Relaxed structures: Cmcm ScSi(001) on Fm-3m Al(100)

4 cells of ScSi(001) on 10 of Al(100), with [100] along [001]; the film is strained by +0.6% and −0.2% in the plane and +0.1% along its normal. The learned potential PET-MAD placed the film on the substrate, for up to three pairs of terminations. DFT then relaxed up to 6 Å on each side of the interface, with the rest of the substrate held and the rest of the film rigid, and the same atoms of each slab alone.

The interface (60 Al, 28 Sc and 28 Si atoms), relaxed in r2SCAN+rVV10:
116
Lattice="2.8127 2.8127 0 -14.0635 14.0635 0 0 0 38.4" pbc="T T F"
Al 1.404 1.403 7.509
Al -1.409 4.216 7.509
Al 1.404 4.216 7.509
Al -4.221 7.028 7.509
Al -1.409 7.028 7.509
Al -7.034 9.841 7.509
Al -4.221 9.841 7.509
Al -9.847 12.654 7.509
Al -7.034 12.654 7.509
Al -9.847 15.466 7.509
Al -0.002 2.811 9.539
Al 2.81 2.811 9.539
Al -2.815 5.624 9.539
Al -0.002 5.624 9.539
Al -5.628 8.436 9.539
Al -2.815 8.436 9.539
Al -8.441 11.249 9.539
Al -5.628 11.249 9.539
Al -11.253 14.062 9.539
Al -8.441 14.062 9.539
Al 1.406 1.406 11.553
Al -4.219 4.219 11.553
Al -1.407 4.219 11.553
Al 1.406 4.219 11.553
Al -7.032 7.032 11.553
Al -4.219 7.031 11.553
Al -9.845 9.844 11.553
Al -7.032 9.844 11.553
Al -12.657 12.657 11.553
Al -9.845 12.657 11.553
Al -5.607 8.421 13.536
Al -2.804 2.805 13.585
Al 0.017 2.797 13.624
Al -5.623 5.625 13.606
Al -2.809 5.623 13.636
Al -8.448 8.45 13.58
Al -11.254 11.256 13.587
Al -8.47 11.283 13.556
Al -14.053 14.054 13.615
Al -11.252 14.066 13.646
Al -7.057 7.061 15.491
Al -1.423 4.238 15.59
Al -9.824 9.827 15.596
Al -7.094 9.91 15.557
Al -9.815 12.631 15.637
Al -1.341 1.343 15.676
Al -4.27 4.273 15.71
Al -4.184 6.999 15.701
Al -12.647 12.65 15.68
Al -12.615 15.431 15.714
Al -5.732 8.551 17.297
Al -2.858 2.86 17.41
Al -11.1 11.105 17.543
Al 0.003 2.811 17.677
Al -5.819 5.825 17.707
Al -8.282 11.101 17.736
Al -11.093 13.911 17.794
Al -13.971 13.976 17.788
Al -2.851 5.674 18.48
Al -7.986 7.995 18.691
Si -12.172 12.181 19.728
Si -5.026 5.037 19.934
Sc -5.161 7.984 19.967
Si -7.21 10.032 19.962
Sc -10.072 10.082 19.983
Sc -12.311 15.133 19.999
Si -0.18 3.006 20.09
Sc -3.054 3.066 20.143
Sc -10.263 13.086 21.689
Si -13.193 13.204 21.74
Sc -3.201 6.025 21.784
Si -6.16 6.172 21.78
Sc -8.123 8.133 21.786
Si -8.303 11.127 21.795
Sc -1.095 1.106 21.852
Si -1.259 4.084 21.887
Si -5.042 5.051 23.636
Sc -5.173 7.999 23.613
Si -7.151 9.972 23.635
Sc -10.096 10.109 23.628
Si -12.061 12.069 23.598
Sc -12.195 15.021 23.619
Si -0.111 2.932 23.681
Sc -3.071 3.085 23.677
Sc -1.099 1.101 25.474
Si -1.243 4.077 25.475
Sc -3.208 6.024 25.474
Si -6.165 6.186 25.475
Sc -8.13 8.133 25.474
Si -8.275 11.108 25.475
Sc -10.24 13.055 25.474
Si -13.197 13.218 25.475
Si -0.134 2.957 27.284
Sc -3.09 3.104 27.291
Si -5.056 5.066 27.284
Sc -5.2 8.026 27.291
Si -7.165 9.989 27.284
Sc -10.122 10.136 27.291
Si -12.087 12.098 27.284
Sc -12.231 15.058 27.291
Si -1.249 4.075 29.121
Si -6.171 6.185 29.121
Si -8.281 11.107 29.121
Si -13.203 13.216 29.121
Sc -1.121 1.133 29.152
Sc -3.231 6.055 29.152
Sc -8.153 8.164 29.152
Sc -10.263 13.086 29.152
Sc -3.054 3.067 30.907
Sc -5.164 7.989 30.907
Sc -10.086 10.099 30.907
Sc -12.196 15.021 30.907
Si -0.256 3.082 31.029
Si -5.178 5.192 31.029
Si -7.287 10.114 31.029
Si -12.21 12.223 31.029

The strained slab of Cmcm ScSi(001) alone (28 Sc and 28 Si atoms), relaxed in r2SCAN+rVV10:
56
Lattice="2.8127 2.8127 0 -14.0635 14.0635 0 0 0 25.6" pbc="T T F"
Si -0.24 3.067 7.181
Si -5.163 5.177 7.183
Si -7.272 10.099 7.181
Si -12.194 12.208 7.181
Sc -3.034 3.047 7.32
Sc -5.143 7.97 7.321
Sc -10.066 10.079 7.32
Sc -12.175 15.001 7.32
Sc -1.104 1.117 9.075
Si -1.215 4.042 9.101
Sc -3.213 6.039 9.075
Si -6.137 6.152 9.101
Sc -8.135 8.148 9.075
Si -8.247 11.074 9.101
Sc -10.245 13.071 9.075
Si -13.169 13.183 9.101
Si -0.098 2.921 10.965
Sc -3.056 3.071 10.951
Si -5.02 5.03 10.964
Sc -5.165 7.993 10.951
Si -7.13 9.953 10.964
Sc -10.087 10.103 10.951
Si -12.052 12.062 10.964
Sc -12.197 15.025 10.951
Sc -1.087 1.092 12.802
Si -1.231 4.067 12.803
Sc -3.196 6.014 12.802
Si -6.153 6.176 12.803
Sc -8.118 8.123 12.802
Si -8.263 11.098 12.803
Sc -10.228 13.045 12.802
Si -13.185 13.208 12.803
Si -0.121 2.947 14.612
Sc -3.078 3.094 14.619
Si -5.044 5.056 14.612
Sc -5.188 8.016 14.619
Si -7.153 9.979 14.612
Sc -10.11 10.126 14.619
Si -12.075 12.088 14.612
Sc -12.219 15.048 14.619
Si -1.237 4.065 16.45
Si -6.159 6.175 16.45
Si -8.269 11.097 16.45
Si -13.191 13.207 16.45
Sc -1.109 1.123 16.48
Sc -3.219 6.045 16.48
Sc -8.141 8.154 16.48
Sc -10.251 13.077 16.48
Sc -3.042 3.057 18.236
Sc -5.152 7.979 18.236
Sc -10.074 10.089 18.236
Sc -12.184 15.011 18.236
Si -0.244 3.072 18.357
Si -5.166 5.182 18.357
Si -7.275 10.104 18.357
Si -12.198 12.213 18.357
